Relaxed point defects in TiNbN2 (P4/mmm)

Each is one defect in a periodic cell, named by the atoms that it adds and removes. Nearby atoms may have rearranged, and its site needn't be the most stable one. Unless it was free, the lattice is the bulk crystal's, which may come from another functional.

O in place of one N atom (N35Nb18OTi18), relaxed in r2SCAN:
72
Lattice="-3.0655 -3.0655 8.6472 6.1311 -6.1311 4.3236 3.0655 9.1966 0" pbc="T T T"
N -0.06 0.004 2.13
N 3.13 0.014 2.107
Nb 4.588 4.535 2.129
Nb 1.503 4.668 2.144
Nb 1.544 -1.443 2.173
Nb 4.596 1.581 2.166
N 2.983 3.052 2.151
N 3.131 6.13 2.183
N 6.109 6.122 2.173
Nb 1.549 1.433 2.298
N 4.62 -4.604 4.32
Ti 3.083 -3.064 4.33
N 1.531 -1.54 4.332
N 4.587 -1.495 4.321
Ti 0 0 4.324
Ti 3.064 -0.018 4.287
Ti 6.162 0.012 4.301
N 4.594 1.528 4.326
Ti 3.069 3.066 4.288
Ti 6.116 3.068 4.32
N 1.533 4.598 4.324
N 4.603 4.589 4.316
Ti 6.045 -2.965 4.372
N 1.528 1.538 4.359
N 7.635 1.513 4.353
Ti 3.087 6.107 4.373
Nb -1.549 -1.433 6.349
Nb 1.516 -4.525 6.491
Nb 4.606 -4.546 6.476
N 3.066 -3.066 6.485
N 6.22 -3.104 6.468
N -0.089 -3.027 6.503
Nb 1.525 -1.585 6.495
Nb 4.615 -1.606 6.479
N 0.06 -0.004 6.517
N 3.056 -0.016 6.486
N 6.068 -0.002 6.495
Nb 4.598 1.533 6.485
Nb 7.667 1.464 6.509
Nb 1.53 1.601 6.462
N -0.066 3.067 6.464
N 3.128 3.068 6.476
N 6.141 3.082 6.485
Nb 1.562 4.528 6.503
N 4.6 -4.591 8.639
Ti 0.086 -3.166 8.599
Ti 3.049 -3.067 8.641
Ti 6.109 -3.042 8.598
O -1.533 -1.533 8.647
N -1.525 1.512 8.633
N 4.603 1.537 8.645
N 7.669 1.527 8.611
N 1.562 1.552 8.618
Ti 0 3.066 8.647
Ti 3.067 -6.113 8.684
N 1.544 -4.636 8.65
N 1.511 -1.527 8.651
N 4.594 -1.524 8.655
Ti 3.081 -0.003 8.651
Ti 6.127 -0.001 8.683
Ti 0.103 0.103 8.686
Ti 3.034 3.053 8.67
N 1.525 4.619 8.661
Nb 4.587 -4.688 10.798
Nb 1.533 -4.598 10.809
N 3.088 -3.057 10.798
Nb 4.609 -1.469 10.841
N 3.066 0 10.809
N 6.214 0.014 10.819
Nb 4.6 1.484 10.804
N 3.001 -6.146 10.864
Ti 6.028 -0.103 12.932

F in place of one N atom (FN35Nb18Ti18), relaxed in r2SCAN:
72
Lattice="-3.0655 -3.0655 8.6472 6.1311 -6.1311 4.3236 3.0655 9.1966 0" pbc="T T T"
N 1.524 4.561 0.005
Nb 1.416 -1.522 2.137
N 3.047 -0.058 2.085
N 0.045 0.121 2.14
N 3.016 3.106 2.098
Nb 4.614 4.527 2.149
Nb 4.53 1.533 2.2
Nb 1.412 4.601 2.152
N 3.06 6.044 2.188
N 6.104 6.129 2.182
Nb 1.661 1.517 2.396
N 4.63 -4.608 4.299
Ti 3.063 -3.056 4.334
N 1.534 -1.522 4.315
N 4.554 -1.472 4.328
Ti 0 0 4.324
Ti 3.084 -0.002 4.29
Ti 6.146 0.016 4.291
N 4.608 1.532 4.343
N 7.616 1.486 4.333
Ti 3.104 3.072 4.282
Ti 6.12 3.061 4.304
N 1.533 4.598 4.324
N 4.609 4.592 4.322
Ti 5.951 -2.901 4.383
N 1.531 1.542 4.402
Ti 9.041 2.888 4.355
Ti 3.105 6.113 4.379
Nb -1.661 -1.517 6.252
N 6.209 -3.171 6.447
Nb 1.46 -4.552 6.481
Nb 4.607 -4.554 6.468
N 3.066 -3.066 6.485
N -0.078 -2.96 6.524
Nb 1.524 -1.577 6.502
Nb 4.671 -1.579 6.49
N -0.045 -0.121 6.507
N 3.065 -0.017 6.496
N 6.131 0.06 6.495
Nb 1.422 1.507 6.484
Nb 4.598 1.533 6.485
Nb 7.775 1.558 6.487
N 3.065 3.006 6.476
N 6.132 3.083 6.475
N 0.005 3.153 6.459
Nb 1.653 4.595 6.495
N 1.577 -4.659 8.643
Ti 0.18 -3.23 8.588
Ti 3.068 -3.075 8.636
Ti 6.092 -3.048 8.592
F -1.533 -1.533 8.647
N 4.588 -1.527 8.649
Ti 0.156 0.177 8.616
N 4.589 1.534 8.628
N 7.665 1.524 8.569
N 1.581 1.58 8.638
Ti 0 3.066 8.647
N 1.541 4.636 8.642
Ti 3.047 -6.129 8.681
N 4.598 -4.609 8.656
N 1.501 -1.523 8.672
Ti 3.077 0.004 8.666
Ti 6.093 -0.007 8.688
Ti 3.051 3.05 8.68
Nb 1.533 -4.598 10.809
Nb 4.715 -4.609 10.834
N 3.093 -3.063 10.789
Nb 4.583 -1.462 10.821
N 3.066 0 10.809
Nb 4.666 1.532 10.771
N 3.084 -6.073 10.886
N 6.181 -0.04 10.873

Se in place of one N atom (N35Nb18SeTi18), relaxed in r2SCAN:
72
Lattice="-3.0655 -3.0655 8.6472 6.1311 -6.1311 4.3236 3.0655 9.1966 0" pbc="T T T"
N -0.068 -0.017 2.112
N 3.108 0.021 2.132
Nb 4.611 4.537 2.125
Nb 1.519 4.668 2.134
Nb 1.545 -1.444 2.172
Nb 4.583 1.567 2.153
N 2.991 3.054 2.203
N 3.154 6.123 2.16
N 6.113 6.129 2.182
Nb 1.51 1.441 2.471
N 4.583 -4.608 4.32
Ti 3.072 -3.04 4.333
N 1.518 -1.543 4.334
N 4.508 -1.427 4.304
Ti 0 0 4.324
Ti 3.054 -0.002 4.331
Ti 6.127 0.01 4.292
N 4.575 1.544 4.324
N 7.563 1.451 4.339
Ti 0.013 3.084 4.329
Ti 3.066 3.089 4.326
Ti 6.103 3.068 4.299
N 1.533 4.598 4.324
N 4.594 4.6 4.329
Ti 3.052 6.112 4.318
Ti 5.914 -2.876 4.389
N 1.531 1.549 4.481
Nb -1.51 -1.441 6.176
Nb 4.606 -4.57 6.469
Nb 1.552 -4.536 6.517
N -0.054 -3.052 6.457
N 3.066 -3.066 6.485
N 6.185 -3.079 6.514
Nb 1.525 -1.561 6.502
Nb 4.579 -1.595 6.454
N 0.068 0.017 6.535
N 3.048 0.01 6.517
N 6.053 -0.021 6.474
Nb 7.666 1.421 6.48
Nb 4.598 1.533 6.485
Nb 1.531 1.644 6.49
N -0.089 3.073 6.487
N 3.144 3.086 6.497
N 6.148 3.056 6.454
Nb 1.547 4.528 6.513
N 7.666 1.517 8.49
Ti 3.077 -6.129 8.64
N 4.614 -4.588 8.637
Ti 0.217 -3.255 8.582
Ti 3.059 -3.091 8.638
Se -1.533 -1.533 8.647
N 4.602 -1.534 8.642
Ti 6.131 -0.024 8.644
N 4.622 1.521 8.647
N 1.634 1.615 8.632
Ti 0 3.066 8.647
N 1.623 -4.704 8.666
N 1.548 -1.523 8.651
Ti 3.094 -0.002 8.672
Ti 0.2 0.208 8.733
Ti 3.07 3.056 8.679
N 1.542 4.607 8.663
N 3.024 -6.152 10.839
Nb 4.586 -4.687 10.799
Nb 1.533 -4.598 10.809
N 3.083 -3.063 10.789
Nb 4.585 -1.471 10.846
N 3.066 0 10.809
N 6.206 0.012 10.768
Nb 4.613 1.499 10.817
Ti 5.931 -0.208 12.885
N 4.589 -4.607 12.955

P in place of one N atom (N35Nb18PTi18), relaxed in r2SCAN:
72
Lattice="-3.0655 -3.0655 8.6472 6.1311 -6.1311 4.3236 3.0655 9.1966 0" pbc="T T T"
N -0.086 -0.031 2.141
Nb 4.624 4.553 2.14
Nb 1.517 4.685 2.145
N 3.052 -3.055 2.173
Nb 1.548 -1.432 2.181
N 3.132 0.024 2.164
N 3.014 3.076 2.21
N 3.162 6.126 2.153
Nb 1.514 1.437 2.369
N 4.574 -4.595 4.327
Ti 3.068 -3.061 4.33
N 1.518 -1.548 4.332
N 4.541 -1.467 4.308
Ti 0 0 4.324
Ti 3.056 -0.017 4.339
Ti 6.141 0.014 4.308
N 4.581 1.54 4.318
N 7.6 1.486 4.335
Ti 0.024 3.083 4.34
Ti 3.061 3.078 4.326
Ti 6.114 3.075 4.304
N 1.533 4.598 4.324
N 4.592 4.599 4.33
Ti 3.041 6.114 4.307
Ti 6.001 -2.927 4.364
N 1.54 1.542 4.434
Nb -1.514 -1.437 6.278
N -0.031 -3.067 6.447
Nb 4.589 -4.583 6.478
Nb 1.567 -4.543 6.512
N 3.066 -3.066 6.485
N 6.162 -3.064 6.524
Nb 4.564 -1.588 6.459
Nb 1.542 -1.548 6.493
N 0.086 0.031 6.506
N 3.047 0.024 6.514
N 6.041 -0.026 6.478
Nb 7.66 1.402 6.482
Nb 4.598 1.533 6.485
Nb 1.536 1.663 6.489
N 6.15 3.042 6.457
N -0.097 3.07 6.494
N 3.156 3.092 6.492
Nb 1.549 4.512 6.502
N 7.656 1.524 8.537
Ti 3.075 -6.114 8.632
N 4.613 -4.583 8.638
Ti 0.13 -3.204 8.607
Ti 3.064 -3.07 8.64
P -1.533 -1.533 8.647
N 1.557 -1.536 8.644
N 4.605 -1.534 8.641
Ti 6.136 -0.012 8.645
N 1.597 1.58 8.636
Ti 0 3.066 8.647
N 1.59 -4.664 8.663
Ti 3.083 -0.009 8.667
Ti 0.141 0.129 8.706
N 4.616 1.525 8.653
Ti 3.055 3.051 8.663
N 1.533 4.586 8.664
N 2.999 -6.155 10.807
Nb 4.583 -4.699 10.79
Nb 1.533 -4.598 10.809
N 3.079 -3.076 10.798
Nb 1.541 -1.488 10.793
Nb 4.572 -1.487 10.831
N 3.066 0 10.809
N 6.182 -0.01 10.761
Nb 4.59 1.488 10.825
Ti 5.99 -0.129 12.912
N 4.598 -4.586 12.954

C in place of one N atom (CN35Nb18Ti18), relaxed in r2SCAN:
72
Lattice="-3.0655 -3.0655 8.6472 6.1311 -6.1311 4.3236 3.0655 9.1966 0" pbc="T T T"
Ti -0.002 -0.005 0.033
N 1.535 4.59 0.009
Nb 1.482 -1.494 2.162
C 0 0 2.162
N 3.103 -0.016 2.155
Nb 1.492 1.471 2.164
Nb 4.587 1.637 2.171
N 2.983 3.048 2.167
Nb 4.597 4.482 2.159
Nb 1.533 4.598 2.162
N 3.083 6.109 2.168
N 6.055 6.125 2.168
N 4.593 -4.608 4.313
Ti 3.066 -3.066 4.324
Ti 6.103 -3.066 4.31
N 1.538 -1.523 4.334
N 4.589 -1.535 4.324
Ti 0.002 0.005 4.291
Ti 3.087 0.011 4.332
Ti 6.12 -0.028 4.307
N 1.546 1.542 4.329
N 4.598 1.533 4.324
N 7.65 1.524 4.318
Ti 0.009 3.058 4.319
Ti 3.076 3.094 4.34
Ti 6.11 3.054 4.315
N 1.53 4.607 4.315
N 4.608 4.601 4.323
Ti 3.093 6.131 4.338
Nb 4.649 -4.637 6.486
Nb 1.509 -4.499 6.485
N -0.099 -3.092 6.483
N 3.142 -3.059 6.479
N 6.114 -3.044 6.48
Nb 1.505 -1.654 6.5
Nb -1.533 -1.533 6.485
Nb 4.599 -1.417 6.488
N 0.007 -0.014 6.473
N 2.965 -0.011 6.492
N 6.213 0.018 6.481
Nb 4.609 1.429 6.476
Nb 1.505 1.558 6.495
Nb 7.705 1.595 6.483
N 3.112 3.047 6.491
N 0 3.066 6.485
N 6.094 3.082 6.492
Nb 1.512 4.539 6.466
N 1.533 -4.598 8.647
Ti 0.027 -3.054 8.629
Ti 3.043 -3.062 8.639
N 4.59 -1.55 8.641
N -1.526 -1.524 8.649
Ti 0.03 0.023 8.64
Ti 3.066 0 8.647
N 4.598 1.52 8.635
N 7.657 1.524 8.646
N 1.542 4.6 8.639
Ti 3.039 -6.142 8.666
N 4.589 -4.6 8.655
N 1.533 -1.52 8.659
Ti 6.101 -0.023 8.655
N 1.541 1.55 8.653
Ti -0.009 3.073 8.651
Ti 3.088 3.062 8.655
N 3.165 -6.104 10.811
Nb 1.557 -4.698 10.809
Nb 4.619 -4.539 10.829
N 3.019 -3.047 10.804
Nb 4.626 -1.558 10.799
N 3.166 0.011 10.802
N 6.124 0.014 10.822
Nb 4.626 1.654 10.794

As in place of one N atom (AsN35Nb18Ti18), relaxed in r2SCAN:
72
Lattice="-3.0655 -3.0655 8.6472 6.1311 -6.1311 4.3236 3.0655 9.1966 0" pbc="T T T"
N -0.083 -0.033 2.125
Nb 4.622 4.545 2.136
Nb 1.52 4.678 2.14
N 3.052 -3.059 2.178
Nb 1.547 -1.438 2.177
N 3.116 0.026 2.163
N 3.003 3.065 2.216
N 3.163 6.124 2.151
Nb 1.493 1.439 2.427
N 4.571 -4.598 4.325
Ti 3.063 -3.049 4.334
N 1.515 -1.546 4.333
N 4.524 -1.449 4.304
Ti 0 0 4.324
Ti 3.062 -0.016 4.348
Ti 6.133 0.015 4.301
N 4.576 1.543 4.319
N 7.58 1.466 4.335
Ti 0.027 3.081 4.346
Ti 3.069 3.089 4.326
Ti 6.112 3.07 4.301
N 1.533 4.598 4.324
N 4.593 4.601 4.332
Ti 3.038 6.116 4.301
Ti 5.957 -2.9 4.369
N 1.545 1.545 4.463
Nb -1.493 -1.439 6.22
N -0.032 -3.068 6.444
N 6.15 3.044 6.449
Nb 4.597 -4.583 6.473
Nb 1.565 -4.544 6.519
N 3.066 -3.066 6.485
N 6.163 -3.063 6.526
Nb 4.566 -1.587 6.452
Nb 1.534 -1.548 6.497
N 0.083 0.033 6.522
N 3.047 0.022 6.521
N 6.045 -0.026 6.475
Nb 7.663 1.403 6.481
Nb 4.598 1.533 6.485
Nb 1.534 1.663 6.49
N -0.098 3.073 6.496
N 3.152 3.092 6.496
Nb 1.545 4.518 6.507
N 7.651 1.521 8.508
Ti 3.069 -6.115 8.623
N 4.616 -4.585 8.638
Ti 0.174 -3.231 8.602
Ti 3.068 -3.082 8.637
As -1.533 -1.533 8.647
N 1.56 -1.533 8.646
N 4.603 -1.536 8.639
Ti 6.128 -0.023 8.645
N 1.617 1.6 8.635
Ti 0 3.066 8.647
N 1.607 -4.682 8.667
Ti 3.085 -0.004 8.67
Ti 0.175 0.169 8.73
N 4.62 1.522 8.652
Ti 3.064 3.051 8.67
N 1.539 4.59 8.664
N 3.015 -6.157 10.808
Nb 4.584 -4.693 10.794
Nb 1.533 -4.598 10.809
N 3.079 -3.072 10.793
Nb 1.529 -1.494 10.792
Nb 4.574 -1.479 10.835
N 3.066 0 10.809
N 6.193 0.001 10.755
Nb 4.602 1.494 10.826
Ti 5.956 -0.169 12.888
N 4.592 -4.59 12.954
